Relaxed structures: Cmcm ZrGe2(010) on C2/m Ta2Te3(20-1)

8 cells of ZrGe2(010) on 3 of Ta2Te3(20-1), with [101] along [010]; the film is strained by −1.3% and −4.2% in the plane and +2.5% along its normal. The learned potential PET-MAD placed the film on the substrate, for up to three pairs of terminations. DFT then relaxed up to 6 Å on each side of the interface, with the rest of the substrate held and the rest of the film rigid, and the same atoms of each slab alone.

The interface (64 Ge, 24 Ta, 36 Te and 32 Zr atoms), relaxed in r2SCAN+rVV10:
156
Lattice="-10.5572 0 0 -5.2786 -10.2702 0 0 0 40.96" pbc="T T F"
Te -12.316 -3.469 6.733
Te -8.797 -3.469 6.733
Te -5.278 -3.469 6.733
Te -10.561 -0.183 7.491
Te -7.042 -0.183 7.491
Te -3.523 -0.183 7.491
Te -14.076 -7.047 7.571
Te -10.557 -7.047 7.571
Te -7.038 -7.047 7.571
Ta -10.559 -4.421 8.679
Ta -7.04 -4.421 8.679
Ta -3.521 -4.421 8.679
Ta -8.8 -1.868 9.028
Ta -5.28 -1.868 9.028
Ta -1.762 -1.868 9.028
Ta -14.084 -9.2 9.399
Ta -10.565 -9.2 9.399
Ta -7.046 -9.2 9.399
Ta -12.319 -6.638 9.713
Ta -8.8 -6.638 9.713
Ta -5.28 -6.638 9.713
Te -12.315 -4.027 10.817
Te -8.796 -4.027 10.817
Te -5.277 -4.027 10.817
Te -10.562 -0.615 10.934
Te -7.043 -0.615 10.934
Te -3.524 -0.615 10.934
Te -14.076 -7.568 11.658
Te -10.557 -7.568 11.658
Te -7.038 -7.568 11.658
Te -10.557 -3.085 14.079
Te -7.038 -3.085 14.079
Te -3.519 -3.085 14.079
Te -14.08 -10.072 14.824
Te -10.545 -10.078 14.834
Te -7.039 -10.141 14.836
Te -12.31 -6.676 14.844
Te -8.79 -6.739 14.843
Te -5.284 -6.728 14.828
Ta -8.821 -4.074 15.974
Ta -5.25 -4.07 15.976
Ta -12.314 -4.04 16.098
Ta -7.038 -1.461 16.349
Ta -10.514 -1.497 16.394
Ta -3.552 -1.5 16.405
Ta -12.311 -8.793 16.701
Ta -8.745 -8.847 16.728
Ta -5.33 -8.837 16.708
Ta -7.034 -6.284 16.935
Ta -10.541 -6.199 16.934
Ta -3.533 -6.201 16.918
Te -7.035 -3.653 17.994
Te -10.473 -3.63 18.215
Te -3.587 -3.645 18.22
Te -1.747 -0.311 18.324
Te -5.319 -0.158 18.342
Te -8.763 -0.145 18.316
Te -12.324 -7.085 18.856
Te -8.824 -7.132 18.93
Te -5.233 -7.144 18.921
Ge -6.978 -3.631 20.693
Ge -12.26 -3.643 20.861
Zr -7.018 -6.212 21.245
Zr -6.955 -1.058 21.222
Zr -14.896 -8.77 21.266
Zr -9.633 -8.766 21.278
Zr -9.643 -3.655 21.301
Zr -4.317 -3.649 21.306
Zr -1.696 -1.066 21.348
Zr -12.269 -6.192 21.557
Ge -4.315 -1.092 21.85
Ge -12.265 -8.798 21.915
Ge -6.982 -8.779 21.853
Ge -9.587 -1.095 21.872
Ge -9.652 -6.187 21.998
Ge -4.377 -6.177 21.995
Ge -5.781 -2.422 23.439
Ge -8.181 -4.837 23.48
Ge -11.048 -2.433 23.486
Ge -8.314 -10.027 23.648
Ge -2.941 -4.827 23.581
Ge -13.576 -10.052 23.696
Ge -10.948 -7.532 23.741
Ge -5.689 -7.518 23.686
Zr -5.664 -10.091 24.45
Zr -10.95 -10.108 24.474
Zr -13.602 -7.476 24.476
Zr -8.308 -7.452 24.473
Zr -10.874 -4.928 24.485
Zr -5.621 -4.92 24.467
Zr -8.358 -2.348 24.459
Zr -3.094 -2.321 24.469
Ge -14.906 -8.773 26.676
Ge -12.266 -8.773 26.674
Ge -9.628 -8.773 26.676
Ge -6.987 -8.773 26.674
Ge -12.267 -6.205 26.676
Ge -9.626 -6.206 26.674
Ge -6.988 -6.205 26.676
Ge -4.348 -6.206 26.674
Ge -12.266 -3.638 26.674
Ge -9.627 -3.637 26.676
Ge -6.987 -3.638 26.674
Ge -4.349 -3.637 26.676
Ge -9.626 -1.071 26.674
Ge -6.988 -1.07 26.676
Ge -4.348 -1.071 26.674
Ge -1.71 -1.07 26.676
Zr -13.589 -10.055 28.882
Zr -8.311 -10.055 28.882
Zr -10.95 -7.488 28.882
Zr -5.671 -7.488 28.882
Zr -8.311 -4.92 28.882
Zr -3.032 -4.92 28.882
Zr -10.95 -2.353 28.882
Zr -5.671 -2.353 28.882
Ge -10.95 -10.055 29.68
Ge -5.671 -10.055 29.68
Ge -13.589 -7.487 29.68
Ge -8.31 -7.487 29.68
Ge -10.95 -4.92 29.68
Ge -5.671 -4.92 29.68
Ge -8.31 -2.352 29.68
Ge -3.032 -2.352 29.68
Ge -14.905 -8.777 31.483
Ge -9.626 -8.777 31.483
Ge -12.265 -6.21 31.483
Ge -6.987 -6.21 31.483
Ge -9.626 -3.642 31.483
Ge -4.347 -3.642 31.483
Ge -6.987 -1.075 31.483
Ge -1.708 -1.075 31.483
Zr -12.265 -8.777 32.118
Zr -6.987 -8.777 32.118
Zr -9.626 -6.21 32.118
Zr -4.347 -6.21 32.118
Zr -12.265 -3.642 32.118
Zr -6.987 -3.642 32.118
Zr -9.626 -1.075 32.118
Zr -4.347 -1.075 32.118
Ge -13.583 -10.058 34.435
Ge -10.946 -10.056 34.431
Ge -8.304 -10.058 34.435
Ge -5.668 -10.056 34.431
Ge -13.586 -7.488 34.431
Ge -10.944 -7.491 34.435
Ge -8.307 -7.488 34.431
Ge -5.665 -7.491 34.435
Ge -10.947 -4.921 34.431
Ge -8.304 -4.923 34.435
Ge -5.668 -4.921 34.431
Ge -3.026 -4.923 34.435
Ge -10.944 -2.356 34.435
Ge -8.307 -2.353 34.431
Ge -5.665 -2.356 34.435
Ge -3.029 -2.353 34.431

The strained slab of Cmcm ZrGe2(010) alone (64 Ge and 32 Zr atoms), relaxed in r2SCAN+rVV10:
96
Lattice="-10.5572 0 0 -5.2786 -10.2702 0 0 0 25.92" pbc="T T F"
Ge -12.343 -9.054 6.332
Ge -7.064 -9.054 6.321
Ge -4.425 -6.486 6.347
Ge -12.343 -3.918 6.327
Ge -7.064 -3.919 6.332
Ge -4.425 -1.351 6.345
Zr -14.983 -9.053 6.447
Zr -9.703 -9.055 6.447
Zr -12.344 -6.486 6.449
Ge -9.704 -6.487 6.358
Zr -7.064 -6.487 6.448
Zr -9.704 -3.919 6.448
Zr -4.425 -3.919 6.447
Ge -9.703 -1.351 6.355
Zr -7.064 -1.351 6.449
Zr -1.786 -1.351 6.448
Ge -11.026 -7.773 8.548
Ge -5.747 -7.772 8.546
Ge -8.384 -5.202 8.548
Ge -3.105 -5.202 8.546
Ge -11.025 -2.637 8.547
Ge -5.746 -2.637 8.547
Ge -8.384 -0.067 8.548
Ge -3.105 -0.067 8.545
Zr -13.665 -7.77 9.447
Zr -8.387 -7.77 9.447
Zr -11.023 -5.205 9.447
Zr -5.745 -5.205 9.447
Zr -8.386 -2.635 9.447
Zr -3.107 -2.635 9.447
Zr -5.745 -0.07 9.447
Zr -0.466 -0.07 9.447
Ge -14.984 -9.055 11.644
Ge -12.343 -9.056 11.642
Ge -9.705 -9.055 11.644
Ge -7.064 -9.056 11.642
Ge -12.344 -6.487 11.644
Ge -9.704 -6.488 11.642
Ge -7.066 -6.487 11.644
Ge -4.425 -6.488 11.642
Ge -12.343 -3.921 11.642
Ge -9.705 -3.92 11.644
Ge -7.064 -3.921 11.642
Ge -4.426 -3.92 11.644
Ge -9.704 -1.353 11.642
Ge -7.066 -1.352 11.644
Ge -4.425 -1.353 11.642
Ge -1.787 -1.352 11.644
Zr -11.028 -7.77 13.85
Zr -5.749 -7.77 13.85
Zr -8.388 -5.202 13.85
Zr -3.11 -5.202 13.85
Zr -11.028 -2.635 13.85
Zr -5.749 -2.635 13.85
Zr -8.388 -0.067 13.85
Zr -3.11 -0.067 13.85
Ge -13.666 -7.769 14.648
Ge -8.388 -7.769 14.648
Ge -11.027 -5.202 14.648
Ge -5.749 -5.202 14.648
Ge -8.388 -2.634 14.648
Ge -3.109 -2.634 14.648
Ge -5.748 -0.067 14.648
Ge -0.47 -0.067 14.648
Ge -14.982 -9.059 16.451
Ge -9.704 -9.059 16.451
Ge -12.343 -6.492 16.451
Ge -7.064 -6.492 16.451
Ge -9.704 -3.924 16.451
Ge -4.425 -3.924 16.451
Ge -7.064 -1.357 16.451
Ge -1.786 -1.357 16.451
Zr -12.343 -9.059 17.086
Zr -7.064 -9.059 17.086
Zr -9.704 -6.492 17.086
Zr -4.425 -6.492 17.086
Zr -12.343 -3.924 17.086
Zr -7.064 -3.924 17.086
Zr -9.704 -1.357 17.086
Zr -4.425 -1.357 17.086
Ge -13.663 -7.77 19.398
Ge -11.021 -7.773 19.403
Ge -8.385 -7.77 19.398
Ge -5.742 -7.773 19.403
Ge -11.024 -5.203 19.398
Ge -8.382 -5.205 19.403
Ge -5.745 -5.203 19.398
Ge -3.103 -5.205 19.403
Ge -11.021 -2.638 19.403
Ge -8.385 -2.635 19.398
Ge -5.742 -2.638 19.403
Ge -3.106 -2.635 19.398
Ge -8.382 -0.07 19.403
Ge -5.745 -0.068 19.398
Ge -3.103 -0.07 19.403
Ge -0.467 -0.068 19.398

The interface (64 Ge, 24 Ta, 36 Te and 32 Zr atoms), relaxed in r2SCAN+rVV10:
156
Lattice="-10.5572 0 0 -5.2786 -10.2702 0 0 0 40.96" pbc="T T F"
Te -12.316 -3.469 6.505
Te -8.797 -3.469 6.505
Te -5.278 -3.469 6.505
Te -14.076 -7.047 7.343
Te -10.557 -7.047 7.343
Te -7.038 -7.047 7.343
Te -10.561 -0.183 7.263
Te -7.042 -0.183 7.263
Te -3.523 -0.183 7.263
Ta -10.559 -4.421 8.451
Ta -7.04 -4.421 8.451
Ta -3.521 -4.421 8.451
Ta -8.8 -1.868 8.801
Ta -5.28 -1.868 8.801
Ta -1.762 -1.868 8.801
Ta -14.084 -9.2 9.171
Ta -10.565 -9.2 9.171
Ta -7.046 -9.2 9.171
Ta -12.319 -6.638 9.485
Ta -8.8 -6.638 9.485
Ta -5.28 -6.638 9.485
Te -12.315 -4.027 10.59
Te -8.796 -4.027 10.59
Te -5.277 -4.027 10.59
Te -10.562 -0.615 10.706
Te -7.043 -0.615 10.706
Te -3.524 -0.615 10.706
Te -14.076 -7.568 11.43
Te -10.557 -7.568 11.43
Te -7.038 -7.568 11.43
Te -10.557 -3.085 13.851
Te -7.038 -3.085 13.851
Te -3.519 -3.085 13.851
Te -14.066 -10.059 14.576
Te -10.569 -10.061 14.574
Te -7.037 -10.085 14.55
Te -12.32 -6.671 14.636
Te -8.767 -6.668 14.641
Te -5.31 -6.665 14.643
Ta -12.32 -4.021 15.822
Ta -8.789 -4.039 15.798
Ta -5.285 -4.038 15.799
Ta -10.576 -1.477 16.124
Ta -7.037 -1.476 16.128
Ta -3.497 -1.477 16.125
Ta -8.784 -8.815 16.447
Ta -5.293 -8.811 16.449
Ta -12.316 -8.762 16.503
Ta -10.539 -6.178 16.715
Ta -3.543 -6.178 16.719
Ta -7.042 -6.215 16.81
Te -7.037 -3.613 17.917
Te -10.537 -3.582 17.971
Te -3.54 -3.581 17.975
Te -8.829 -0.2 17.958
Te -5.244 -0.204 17.96
Te -1.756 -0.207 18.045
Te -8.855 -7.213 18.704
Te -5.226 -7.211 18.714
Te -12.315 -6.898 18.657
Ge -9.597 -0.525 20.603
Ge -4.427 -0.524 20.614
Ge -7.014 -3.151 20.671
Ge -1.732 -3.196 20.698
Ge -12.283 -8.309 20.965
Ge -9.65 -5.68 21.032
Ge -4.378 -5.686 21.038
Ge -7.008 -8.261 21.086
Zr -1.733 -0.595 21.352
Zr -9.65 -3.097 21.47
Zr -4.371 -3.1 21.468
Zr -9.643 -8.258 21.597
Zr -4.373 -8.263 21.603
Zr -12.291 -5.732 21.603
Zr -7.011 -0.606 21.566
Zr -7.012 -5.666 21.653
Ge -8.32 -9.571 23.743
Ge -5.701 -9.572 23.727
Ge -10.956 -4.405 23.744
Ge -8.332 -1.857 23.733
Ge -5.687 -1.855 23.746
Ge -10.973 -1.847 23.704
Ge -3.049 -1.845 23.685
Ge -13.599 -9.569 23.775
Ge -10.979 -9.566 23.761
Ge -13.612 -6.987 23.79
Ge -10.967 -6.987 23.804
Ge -8.334 -6.99 23.802
Ge -5.689 -6.989 23.816
Ge -8.341 -4.407 23.774
Ge -5.679 -4.408 23.759
Ge -3.062 -4.404 23.76
Zr -12.289 -8.271 25.98
Zr -7.01 -8.271 25.98
Zr -9.649 -5.704 25.98
Zr -4.371 -5.704 25.98
Zr -7.01 -3.136 25.98
Zr -1.731 -3.136 25.98
Zr -9.649 -0.569 25.98
Zr -4.371 -0.569 25.98
Ge -9.649 -8.271 26.778
Ge -4.37 -8.271 26.778
Ge -12.288 -5.704 26.778
Ge -7.009 -5.704 26.778
Ge -9.649 -3.136 26.778
Ge -4.37 -3.136 26.778
Ge -7.009 -0.568 26.778
Ge -1.731 -0.568 26.778
Ge -10.965 -9.557 28.521
Ge -5.686 -9.557 28.521
Ge -13.604 -6.99 28.521
Ge -8.326 -6.99 28.521
Ge -10.965 -4.422 28.521
Ge -5.686 -4.422 28.521
Ge -8.326 -1.855 28.521
Ge -3.047 -1.855 28.521
Zr -13.604 -9.557 29.322
Zr -8.325 -9.557 29.322
Zr -10.964 -6.989 29.322
Zr -5.686 -6.989 29.322
Zr -8.325 -4.422 29.322
Zr -3.046 -4.422 29.322
Zr -10.964 -1.854 29.322
Zr -5.686 -1.854 29.322
Ge -12.283 -8.271 31.533
Ge -9.642 -8.271 31.533
Ge -7.004 -8.271 31.533
Ge -4.363 -8.271 31.533
Ge -12.281 -5.703 31.533
Ge -9.643 -5.703 31.533
Ge -7.002 -5.703 31.533
Ge -4.365 -5.703 31.533
Ge -9.642 -3.135 31.533
Ge -7.004 -3.136 31.533
Ge -4.363 -3.135 31.533
Ge -1.725 -3.136 31.533
Ge -9.643 -0.568 31.533
Ge -7.002 -0.568 31.533
Ge -4.365 -0.568 31.533
Ge -1.724 -0.568 31.533
Zr -10.966 -9.554 33.721
Zr -5.687 -9.554 33.721
Zr -13.605 -6.986 33.721
Zr -8.327 -6.986 33.721
Zr -10.966 -4.418 33.721
Zr -5.687 -4.418 33.721
Zr -8.326 -1.851 33.721
Zr -3.048 -1.851 33.721
Ge -13.603 -9.554 34.509
Ge -8.324 -9.554 34.509
Ge -10.964 -6.987 34.509
Ge -5.685 -6.987 34.509
Ge -8.324 -4.419 34.509
Ge -3.046 -4.419 34.509
Ge -10.964 -1.852 34.509
Ge -5.685 -1.852 34.509

The strained slab of Cmcm ZrGe2(010) alone (64 Ge and 32 Zr atoms), relaxed in r2SCAN+rVV10:
96
Lattice="-10.5572 0 0 -5.2786 -10.2702 0 0 0 26.88" pbc="T T F"
Ge -7.014 -8.295 6.623
Ge -7.013 -3.167 6.629
Ge -4.375 -0.595 6.642
Ge -12.291 -8.301 6.655
Ge -9.655 -5.73 6.656
Ge -4.371 -5.731 6.656
Ge -1.735 -3.16 6.656
Ge -9.653 -0.596 6.654
Zr -9.65 -8.299 7.379
Zr -4.376 -8.299 7.38
Zr -12.291 -5.729 7.379
Zr -7.013 -5.731 7.378
Zr -9.652 -3.163 7.38
Zr -4.375 -3.163 7.378
Zr -7.014 -0.6 7.378
Zr -1.736 -0.592 7.378
Ge -13.611 -9.582 9.596
Ge -10.972 -9.582 9.579
Ge -8.333 -9.582 9.594
Ge -5.694 -9.582 9.578
Ge -13.612 -7.014 9.58
Ge -10.972 -7.015 9.596
Ge -8.332 -7.015 9.578
Ge -5.694 -7.014 9.595
Ge -10.972 -4.447 9.58
Ge -8.332 -4.447 9.595
Ge -5.694 -4.446 9.579
Ge -3.054 -4.447 9.596
Ge -10.973 -1.879 9.596
Ge -8.333 -1.879 9.578
Ge -5.694 -1.879 9.594
Ge -3.055 -1.879 9.58
Zr -12.292 -8.298 11.801
Zr -7.014 -8.298 11.801
Zr -9.653 -5.731 11.801
Zr -4.374 -5.731 11.801
Zr -7.014 -3.163 11.801
Zr -1.735 -3.163 11.801
Zr -9.653 -0.595 11.801
Zr -4.374 -0.595 11.801
Ge -9.652 -8.298 12.6
Ge -4.374 -8.298 12.6
Ge -12.292 -5.73 12.6
Ge -7.013 -5.73 12.6
Ge -9.652 -3.163 12.6
Ge -4.374 -3.163 12.6
Ge -7.013 -0.595 12.6
Ge -1.734 -0.595 12.6
Ge -10.969 -9.584 14.343
Ge -5.69 -9.584 14.343
Ge -13.608 -7.016 14.343
Ge -8.329 -7.016 14.343
Ge -10.969 -4.449 14.343
Ge -5.69 -4.449 14.343
Ge -8.329 -1.881 14.343
Ge -3.051 -1.881 14.343
Zr -13.607 -9.583 15.144
Zr -8.329 -9.583 15.144
Zr -10.968 -7.016 15.144
Zr -5.689 -7.016 15.144
Zr -8.329 -4.448 15.144
Zr -3.05 -4.448 15.144
Zr -10.968 -1.881 15.144
Zr -5.689 -1.881 15.144
Ge -12.286 -8.297 17.355
Ge -9.645 -8.297 17.354
Ge -7.008 -8.297 17.355
Ge -4.367 -8.297 17.354
Ge -12.284 -5.729 17.354
Ge -9.647 -5.73 17.355
Ge -7.006 -5.729 17.354
Ge -4.368 -5.73 17.355
Ge -9.645 -3.162 17.354
Ge -7.008 -3.162 17.355
Ge -4.367 -3.162 17.354
Ge -1.729 -3.162 17.355
Ge -9.647 -0.595 17.355
Ge -7.006 -0.594 17.354
Ge -4.368 -0.595 17.355
Ge -1.727 -0.594 17.354
Zr -10.97 -9.58 19.543
Zr -5.691 -9.58 19.543
Zr -13.609 -7.013 19.543
Zr -8.33 -7.013 19.543
Zr -10.97 -4.445 19.543
Zr -5.691 -4.445 19.543
Zr -8.33 -1.877 19.543
Zr -3.052 -1.877 19.543
Ge -13.607 -9.581 20.33
Ge -8.328 -9.581 20.33
Ge -10.967 -7.013 20.33
Ge -5.689 -7.013 20.33
Ge -8.328 -4.446 20.33
Ge -3.05 -4.446 20.33
Ge -10.967 -1.878 20.33
Ge -5.689 -1.878 20.33

The interface (64 Ge, 24 Ta, 36 Te and 32 Zr atoms), relaxed in r2SCAN+rVV10:
156
Lattice="-10.5572 0 0 -5.2786 -10.2702 0 0 0 40.96" pbc="T T F"
Te -12.316 -3.469 6.538
Te -8.797 -3.469 6.538
Te -5.278 -3.469 6.538
Te -10.561 -0.183 7.296
Te -7.042 -0.183 7.296
Te -3.523 -0.183 7.296
Te -14.076 -7.047 7.376
Te -10.557 -7.047 7.376
Te -7.038 -7.047 7.376
Ta -10.559 -4.421 8.484
Ta -7.04 -4.421 8.484
Ta -3.521 -4.421 8.484
Ta -8.8 -1.868 8.834
Ta -5.28 -1.868 8.834
Ta -1.762 -1.868 8.834
Ta -14.084 -9.2 9.204
Ta -10.565 -9.2 9.204
Ta -7.046 -9.2 9.204
Ta -12.319 -6.638 9.518
Ta -8.8 -6.638 9.518
Ta -5.28 -6.638 9.518
Te -12.315 -4.027 10.622
Te -8.796 -4.027 10.622
Te -5.277 -4.027 10.622
Te -10.562 -0.615 10.739
Te -7.043 -0.615 10.739
Te -3.524 -0.615 10.739
Te -14.076 -7.568 11.463
Te -10.557 -7.568 11.463
Te -7.038 -7.568 11.463
Te -10.557 -3.085 13.884
Te -7.038 -3.085 13.884
Te -3.519 -3.085 13.884
Te -14.078 -10.043 14.591
Te -10.553 -10.041 14.592
Te -7.042 -10.04 14.595
Te -12.306 -6.625 14.673
Te -8.793 -6.626 14.705
Te -5.294 -6.626 14.682
Ta -12.316 -3.984 15.849
Ta -8.795 -3.983 15.848
Ta -5.275 -3.984 15.848
Ta -10.562 -1.469 16.134
Ta -7.038 -1.471 16.131
Ta -3.522 -1.471 16.134
Ta -12.306 -8.756 16.474
Ta -8.793 -8.753 16.5
Ta -5.28 -8.761 16.48
Ta -10.561 -6.193 16.814
Ta -7.036 -6.193 16.832
Ta -3.519 -6.191 16.772
Te -10.559 -3.568 17.974
Te -7.031 -3.567 17.975
Te -3.517 -3.574 17.98
Te -8.795 -0.179 18.014
Te -5.278 -0.186 18.011
Te -1.757 -0.187 18.017
Te -12.332 -7.132 18.698
Te -5.253 -7.139 18.712
Te -8.804 -7.14 18.755
Ge -12.783 -4.829 21.546
Ge -4.946 -4.813 21.51
Ge -10.192 -2.318 21.53
Ge -7.529 -2.321 21.526
Ge -15.501 -10.026 21.598
Ge -12.773 -10.022 21.625
Ge -10.197 -9.988 21.566
Ge -7.529 -10.005 21.627
Ge -4.948 -7.513 21.648
Ge -10.203 -4.867 21.568
Ge -7.513 -4.861 21.613
Ge -4.916 -2.31 21.595
Ge -2.248 -2.316 21.591
Ge -12.778 -7.516 21.664
Ge -10.212 -7.463 21.706
Ge -7.509 -7.474 21.681
Zr -3.582 -6.155 23.809
Zr -8.858 -6.173 23.871
Zr -11.497 -3.602 23.918
Zr -6.222 -3.597 23.927
Zr -8.861 -1.024 23.86
Zr -3.583 -1.034 23.895
Zr -11.5 -8.742 23.989
Zr -6.227 -8.748 23.992
Ge -14.143 -8.725 24.538
Ge -11.505 -6.165 24.545
Ge -6.215 -6.166 24.538
Ge -8.862 -3.596 24.532
Ge -3.582 -3.604 24.544
Ge -6.221 -1.038 24.534
Ge -0.941 -1.044 24.538
Ge -8.861 -8.738 24.558
Ge -15.461 -10.018 26.338
Ge -10.182 -10.018 26.338
Ge -12.822 -7.45 26.338
Ge -7.543 -7.45 26.338
Ge -10.182 -4.883 26.338
Ge -4.904 -4.883 26.338
Ge -7.543 -2.315 26.338
Ge -2.265 -2.315 26.338
Zr -12.821 -10.018 27.139
Zr -7.543 -10.018 27.139
Zr -10.182 -7.45 27.139
Zr -4.903 -7.45 27.139
Zr -12.821 -4.882 27.139
Zr -7.543 -4.882 27.139
Zr -10.182 -2.315 27.139
Zr -4.903 -2.315 27.139
Ge -14.141 -8.734 29.344
Ge -11.503 -8.733 29.346
Ge -8.863 -8.734 29.344
Ge -6.225 -8.733 29.346
Ge -11.502 -6.166 29.344
Ge -8.864 -6.166 29.346
Ge -6.223 -6.166 29.344
Ge -3.585 -6.166 29.346
Ge -11.503 -3.598 29.346
Ge -8.863 -3.599 29.344
Ge -6.224 -3.598 29.346
Ge -3.584 -3.599 29.344
Ge -8.864 -1.03 29.346
Ge -6.223 -1.031 29.344
Ge -3.585 -1.03 29.346
Ge -0.945 -1.031 29.344
Zr -15.464 -10.018 31.538
Zr -10.185 -10.018 31.538
Zr -12.824 -7.45 31.538
Zr -7.546 -7.45 31.538
Zr -10.185 -4.883 31.538
Zr -4.907 -4.883 31.538
Zr -7.546 -2.315 31.538
Zr -2.267 -2.315 31.538
Ge -12.826 -10.016 32.379
Ge -7.547 -10.016 32.379
Ge -10.187 -7.448 32.379
Ge -4.908 -7.448 32.379
Ge -12.826 -4.881 32.379
Ge -7.547 -4.881 32.379
Ge -10.187 -2.313 32.379
Ge -4.908 -2.313 32.379
Zr -14.145 -8.732 34.423
Zr -8.866 -8.732 34.423
Zr -11.506 -6.164 34.423
Zr -6.227 -6.164 34.423
Zr -8.866 -3.597 34.423
Zr -3.588 -3.597 34.423
Zr -6.227 -1.029 34.423
Zr -0.949 -1.029 34.423
Ge -11.505 -8.733 34.469
Ge -6.226 -8.733 34.469
Ge -8.865 -6.165 34.469
Ge -3.587 -6.165 34.469
Ge -11.505 -3.598 34.469
Ge -6.226 -3.598 34.469
Ge -8.865 -1.03 34.469
Ge -3.587 -1.03 34.469

The strained slab of Cmcm ZrGe2(010) alone (64 Ge and 32 Zr atoms), relaxed in r2SCAN+rVV10:
96
Lattice="-10.5572 0 0 -5.2786 -10.2702 0 0 0 25.92" pbc="T T F"
Ge -10.179 -10.006 6.442
Ge -12.819 -7.437 6.447
Ge -10.179 -4.87 6.448
Ge -4.901 -4.869 6.446
Ge -7.541 -2.3 6.449
Ge -2.262 -2.304 6.45
Ge -15.457 -10.005 6.452
Ge -7.541 -7.437 6.451
Ge -12.82 -10.004 6.579
Ge -7.541 -10.006 6.576
Ge -10.18 -7.436 6.578
Ge -4.901 -7.438 6.573
Ge -12.818 -4.871 6.577
Ge -7.541 -4.869 6.577
Ge -10.179 -2.302 6.576
Ge -4.901 -2.302 6.582
Zr -11.499 -8.721 8.875
Zr -6.221 -8.721 8.876
Zr -8.86 -6.153 8.878
Zr -3.582 -6.153 8.875
Zr -11.499 -3.586 8.876
Zr -6.221 -3.585 8.877
Zr -8.86 -1.018 8.878
Zr -3.581 -1.018 8.877
Ge -14.139 -8.72 9.462
Ge -8.86 -8.721 9.462
Ge -11.5 -6.153 9.462
Ge -6.221 -6.153 9.462
Ge -8.86 -3.585 9.462
Ge -3.582 -3.586 9.462
Ge -6.221 -1.018 9.463
Ge -0.942 -1.018 9.462
Ge -15.459 -10.004 11.277
Ge -10.18 -10.004 11.277
Ge -12.819 -7.437 11.277
Ge -7.541 -7.437 11.277
Ge -10.18 -4.869 11.277
Ge -4.901 -4.869 11.277
Ge -7.541 -2.302 11.277
Ge -2.262 -2.302 11.277
Zr -12.819 -10.004 12.078
Zr -7.54 -10.004 12.078
Zr -10.179 -7.436 12.078
Zr -4.901 -7.436 12.078
Zr -12.819 -4.869 12.078
Zr -7.54 -4.869 12.078
Zr -10.179 -2.301 12.078
Zr -4.901 -2.301 12.078
Ge -14.139 -8.721 14.283
Ge -11.501 -8.72 14.285
Ge -8.86 -8.721 14.283
Ge -6.222 -8.72 14.285
Ge -11.499 -6.153 14.283
Ge -8.861 -6.152 14.285
Ge -6.221 -6.153 14.283
Ge -3.583 -6.152 14.285
Ge -11.501 -3.585 14.285
Ge -8.86 -3.585 14.283
Ge -6.222 -3.585 14.285
Ge -3.582 -3.585 14.283
Ge -8.861 -1.017 14.285
Ge -6.221 -1.018 14.283
Ge -3.583 -1.017 14.285
Ge -0.942 -1.018 14.283
Zr -15.461 -10.004 16.476
Zr -10.183 -10.004 16.476
Zr -12.822 -7.437 16.476
Zr -7.543 -7.437 16.476
Zr -10.183 -4.869 16.476
Zr -4.904 -4.869 16.476
Zr -7.543 -2.302 16.476
Zr -2.265 -2.302 16.476
Ge -12.823 -10.002 17.318
Ge -7.545 -10.002 17.318
Ge -10.184 -7.435 17.318
Ge -4.906 -7.435 17.318
Ge -12.823 -4.867 17.318
Ge -7.545 -4.867 17.318
Ge -10.184 -2.3 17.318
Ge -4.906 -2.3 17.318
Zr -14.143 -8.719 19.361
Ge -11.502 -8.719 19.408
Zr -8.864 -8.719 19.361
Ge -6.223 -8.719 19.408
Zr -11.503 -6.151 19.361
Ge -8.863 -6.152 19.408
Zr -6.225 -6.151 19.361
Ge -3.584 -6.152 19.408
Ge -11.502 -3.584 19.408
Zr -8.864 -3.583 19.361
Ge -6.223 -3.584 19.408
Zr -3.585 -3.583 19.361
Ge -8.863 -1.017 19.408
Zr -6.225 -1.016 19.361
Ge -3.584 -1.017 19.408
Zr -0.946 -1.016 19.361
